Relaxed structures from a DFT study of a free-standing (101) film of 5 cation layers cut from tetragonal (P42/nmc) Hf0.5Zr0.5O2; indexed on a 3.6 × 3.6 × 5.2 Å cell, Hf and Zr in alternate planes, with 4 × (O added as a peroxide) on each face per 45 Å² cell

They can include metastable forms, forms that only their symmetry keeps from distorting, and reference structures, such as a clean host or a free molecule. Many lattices were held, and may come from another functional. Learned potentials proposed many of the starting structures, and made any amorphous part.

A film (10 Hf, 48 O and 10 Zr atoms), relaxed in r2SCAN+rVV10:
68
Lattice="7.1594 0 0 3.5797 6.2971 0 0 0 29.2" pbc="T T F"
O 4.967 3.048 7.008
O 7.991 6.156 7.073
O 7.502 0.838 7.193
O 2.981 0.124 7.333
O 2.247 3.115 7.372
O 10.402 5.896 7.585
O 5.919 3.38 8.083
Zr 5.614 1.238 8.295
Hf 3.87 4.12 8.556
O 8.906 3.654 8.658
Hf 7.205 4.975 8.677
Zr 1.829 1.45 8.776
O 3.859 2.145 9.267
O 5.34 5.7 9.343
O 7.113 1.568 9.611
O 8.53 6.077 9.673
O 6.931 4.108 10.544
O 3.554 4.384 10.583
O 1.971 1.574 10.945
O 5.394 1.578 11.539
Zr 5.448 5.543 11.522
Hf 7.273 2.385 11.615
Hf 3.669 2.559 11.633
Zr 9.062 5.737 11.69
O 0.187 0.174 12.27
O 7.157 6.195 12.282
O 8.909 3.756 12.413
O 5.179 3.849 12.569
O 3.383 2.176 13.598
O 7.132 2.336 13.714
O 9.019 5.98 13.943
O 5.464 5.867 14.171
Zr 9.024 3.543 14.514
Hf 3.661 0.444 14.634
Hf 7.27 0.417 14.574
Zr 5.475 3.686 14.627
O 3.598 4.437 14.967
O 7.305 4.48 15.246
O 1.759 1.725 15.513
O 5.179 1.821 15.503
O 6.958 0.172 16.584
O 3.561 0.29 16.772
O 5.367 4.154 16.879
O 9.131 3.897 16.982
Zr 5.443 1.514 17.512
Hf 7.291 4.628 17.492
Zr 1.905 1.667 17.58
O 7.169 2.494 17.62
Hf 3.648 4.805 17.684
O 3.769 2.511 18.258
O 8.945 5.993 18.608
O 5.104 6.205 18.628
O 6.789 4.298 19.502
O 1.736 2.461 19.586
O 3.54 4.624 19.832
O 5.633 1.962 19.972
Hf 3.603 2.615 20.416
O 3.521 0.441 20.494
Zr 5.411 5.359 20.511
Zr 9.218 6.242 20.654
Hf 7.4 2.805 20.876
O 0.528 0.682 21.107
O 8.598 4.423 21.607
O 3.977 0.952 21.809
O 4.727 3.922 21.866
O 2.121 3.176 21.992
O 6.169 4.119 22.096
O 6.763 1.052 22.192

A film (10 Hf, 48 O and 10 Zr atoms), relaxed in r2SCAN+rVV10:
68
Lattice="7.1594 0 0 3.5797 6.2971 0 0 0 29.2" pbc="T T F"
O 8.303 3.023 7.01
O 4.12 5.908 6.989
O 3.878 0.861 7.228
O 6.904 0.807 7.278
O 9.088 4.248 7.284
O 6.766 5.918 7.594
Zr 1.738 1.096 8.043
O 5.409 3.536 8.256
Hf 7.44 4.2 8.563
Hf 3.678 4.611 8.67
Zr 5.496 1.478 8.775
O 2.84 2.72 8.777
O 9.031 5.719 9.345
O 7.395 2.205 9.362
O 4.904 6.027 9.548
O 3.45 1.684 9.587
O 7.115 4.417 10.598
O 3.576 4.214 10.699
O 5.459 1.628 10.928
O 1.748 1.585 11.513
Zr 8.978 5.616 11.531
Hf 7.186 2.592 11.638
Zr 5.379 5.712 11.583
Hf 3.604 2.406 11.716
O 3.676 0.211 12.083
O 7.111 0.027 12.317
O 5.395 3.758 12.484
O 8.821 3.855 12.53
O 3.53 2.294 13.719
O 7.076 2.296 13.723
O 5.48 5.929 13.956
O 8.9 5.986 14.098
Hf 7.22 0.391 14.535
Zr 5.412 3.645 14.57
Zr 8.982 3.624 14.591
Hf 3.597 0.498 14.736
O 3.605 4.52 14.927
O 7.2 4.463 15.281
O 1.764 1.723 15.507
O 5.155 1.862 15.582
O 6.967 0.208 16.601
O 3.52 0.301 16.817
O 9.105 3.937 16.94
O 5.312 4.177 16.933
Hf 7.237 4.628 17.507
Zr 5.421 1.543 17.554
Zr 1.861 1.674 17.596
O 7.15 2.522 17.648
Hf 3.607 4.846 17.717
O 3.72 2.521 18.279
O 8.923 6.003 18.628
O 5.064 6.239 18.67
O 6.75 4.32 19.527
O 1.698 2.496 19.6
O 3.509 4.646 19.865
O 5.603 1.98 19.982
Hf 3.567 2.634 20.429
O 3.489 0.461 20.512
Zr 5.379 5.38 20.544
Zr 9.186 6.26 20.676
Hf 7.366 2.829 20.898
O 0.495 0.706 21.13
O 8.567 4.444 21.632
O 3.946 0.975 21.826
O 4.699 3.934 21.889
O 2.088 3.195 22.01
O 6.139 4.137 22.125
O 6.727 1.078 22.211

A film (10 Hf, 48 O and 10 Zr atoms), relaxed in r2SCAN+rVV10:
68
Lattice="7.1594 0 0 3.5797 6.2971 0 0 0 29.3" pbc="T T F"
O 7.956 5.876 6.978
O 4.65 3.028 7.12
O 7.557 0.895 7.328
O 5.414 4.284 7.344
O 3.346 0.427 7.585
O 10.429 5.991 7.763
Zr 5.361 1.122 8.171
O 8.972 3.518 8.377
Hf 3.811 4.19 8.699
Hf 7.228 4.737 8.702
O 6.381 2.829 8.821
Zr 1.878 1.482 8.897
O 3.809 2.153 9.451
O 5.389 5.694 9.512
O 7 1.809 9.642
O 8.586 5.993 9.619
O 7.185 4.237 10.757
O 3.518 4.351 10.759
O 1.79 1.685 10.999
O 5.411 1.545 11.56
Zr 5.388 5.549 11.634
Hf 3.634 2.434 11.714
Zr 8.936 5.691 11.688
Hf 7.172 2.491 11.836
O 3.503 0.163 12.132
O 0.129 0.154 12.367
O 5.351 3.763 12.616
O 8.853 3.785 12.64
O 3.407 2.198 13.728
O 7.102 2.312 13.921
O 8.932 6.084 14.024
O 5.516 5.862 14.148
Hf 7.264 0.338 14.614
Zr 9.025 3.518 14.656
Zr 5.481 3.69 14.725
Hf 3.636 0.493 14.831
O 3.601 4.487 14.951
O 7.307 4.501 15.383
O 1.781 1.658 15.633
O 5.048 1.923 15.709
O 6.856 0.147 16.643
O 3.558 0.298 16.96
O 5.357 4.275 16.972
O 9.167 3.882 17.055
Hf 7.307 4.611 17.588
Zr 5.451 1.492 17.653
Zr 1.937 1.697 17.703
O 7.171 2.498 17.7
Hf 3.645 4.842 17.825
O 3.792 2.557 18.392
O 8.947 5.958 18.737
O 5.021 6.279 18.771
O 6.746 4.311 19.602
O 1.738 2.511 19.699
O 3.539 4.65 19.982
O 5.65 1.955 20.071
Hf 3.61 2.638 20.534
O 3.532 0.46 20.594
Zr 5.411 5.394 20.632
Zr 9.234 6.254 20.781
Hf 7.395 2.83 20.989
O 0.534 0.71 21.259
O 8.596 4.444 21.728
O 3.975 0.97 21.915
O 4.752 3.938 21.976
O 2.119 3.196 22.105
O 6.188 4.152 22.218
O 6.754 1.102 22.322

A film (10 Hf, 48 O and 10 Zr atoms), relaxed in r2SCAN+rVV10:
68
Lattice="7.1594 0 0 3.5797 6.2971 0 0 0 29.2" pbc="T T F"
O 2.187 3.051 6.992
O 6.329 6.146 7.085
O 6.818 0.833 7.188
O 4.182 0.106 7.335
O 4.93 3.126 7.369
O 3.922 5.897 7.588
O 8.397 3.384 8.069
Zr 1.548 1.243 8.291
Hf 3.287 4.117 8.55
O 5.412 3.656 8.667
Hf 7.12 4.97 8.695
Zr 5.323 1.449 8.763
O 3.3 2.142 9.235
O 8.984 5.705 9.343
O 7.2 1.581 9.598
O 5.798 6.084 9.689
O 7.423 4.117 10.575
O 3.603 4.379 10.572
O 5.154 1.558 10.942
Zr 8.878 5.569 11.525
O 1.79 1.618 11.566
Hf 7.019 2.364 11.6
Hf 3.512 2.597 11.687
Zr 5.239 5.745 11.685
O 6.984 0.212 12.183
O 5.386 3.757 12.398
O 7.154 6.174 12.36
O 9.266 3.934 12.634
O 3.793 2.214 13.691
O 7.21 2.348 13.651
O 5.2 5.899 13.956
O 8.954 5.988 14.242
Zr 5.308 3.633 14.544
Hf 3.459 0.369 14.559
Zr 8.864 3.671 14.631
Hf 7.104 0.568 14.704
O 7.08 4.533 14.978
O 3.537 4.389 15.297
O 1.824 1.732 15.468
O 5.666 1.93 15.618
O 3.756 0.243 16.612
O 7.237 0.301 16.791
O 8.774 3.945 16.938
O 5.417 4.187 16.977
Hf 3.492 4.644 17.5
Zr 5.318 1.572 17.572
Zr 1.721 1.679 17.59
O 3.58 2.535 17.65
Hf 7.122 4.867 17.72
O 7.027 2.521 18.287
O 8.982 6.02 18.623
O 5.678 6.265 18.682
O 3.985 4.339 19.529
O 1.883 2.51 19.597
O 7.23 4.66 19.863
O 5.136 1.995 19.975
Hf 7.176 2.647 20.431
O 7.251 0.475 20.522
Zr 5.358 5.392 20.547
Zr 8.712 6.273 20.676
Hf 3.372 2.844 20.895
O 3.086 0.72 21.128
O 9.332 4.459 21.634
O 6.784 0.994 21.831
O 6.04 3.946 21.889
O 8.653 3.208 22.01
O 4.6 4.149 22.128
O 4.016 1.094 22.208

A film (10 Hf, 48 O and 10 Zr atoms), relaxed in r2SCAN+rVV10:
68
Lattice="7.1594 0 0 3.5797 6.2971 0 0 0 29.2" pbc="T T F"
O 6.851 0.7 6.998
O 6.372 6.008 7.015
O 7.819 6.126 7.267
O 5.988 3.165 7.424
O 3.895 5.742 7.44
O 3.505 2.272 7.473
Zr 1.519 1.135 8.104
O 8.568 3.357 8.068
Zr 5.379 1.366 8.541
Hf 3.153 4.166 8.6
Hf 7.101 4.681 8.563
O 5.272 3.567 8.655
O 3.332 1.953 8.924
O 7.193 1.575 9.434
O 8.975 5.65 9.35
O 5.724 6.011 9.547
O 3.612 4.148 10.535
O 7.287 4.19 10.659
O 5.125 1.565 10.83
O 1.833 1.685 11.302
Hf 7.037 2.292 11.472
Zr 8.849 5.583 11.525
Zr 5.322 5.66 11.497
O 7.071 0.141 11.846
Hf 3.557 2.497 11.815
O 3.527 0.086 12.288
O 5.363 3.7 12.453
O 9.294 3.944 12.635
O 7.362 2.196 13.528
O 3.675 2.287 13.863
O 5.171 5.883 13.918
O 8.963 6.218 13.943
Hf 3.447 0.312 14.497
Zr 8.867 3.508 14.565
Zr 5.244 3.716 14.557
Hf 7.096 0.542 14.726
O 7.133 4.504 14.767
O 3.427 4.531 15.264
O 1.802 1.635 15.513
O 5.794 2.034 15.633
O 3.93 0.16 16.51
O 5.387 4.371 16.841
O 7.181 0.331 16.867
O 8.716 3.894 16.901
Zr 5.297 1.516 17.532
Hf 3.431 4.635 17.452
Zr 1.635 1.73 17.591
O 3.572 2.526 17.555
Hf 7.099 4.876 17.717
O 6.944 2.607 18.281
O 8.957 5.969 18.618
O 2.174 0.038 18.664
O 4.017 4.342 19.469
O 1.845 2.559 19.572
O 5.09 1.979 19.94
O 7.204 4.687 19.876
Hf 7.13 2.674 20.416
O 7.209 0.494 20.465
Zr 5.332 5.432 20.514
Zr 8.664 6.285 20.659
Hf 3.353 2.865 20.862
O 3.048 0.748 21.146
O 9.309 4.479 21.603
O 6.769 1.003 21.788
O 5.982 3.968 21.855
O 8.628 3.231 21.981
O 4.546 4.188 22.096
O 3.992 1.148 22.202
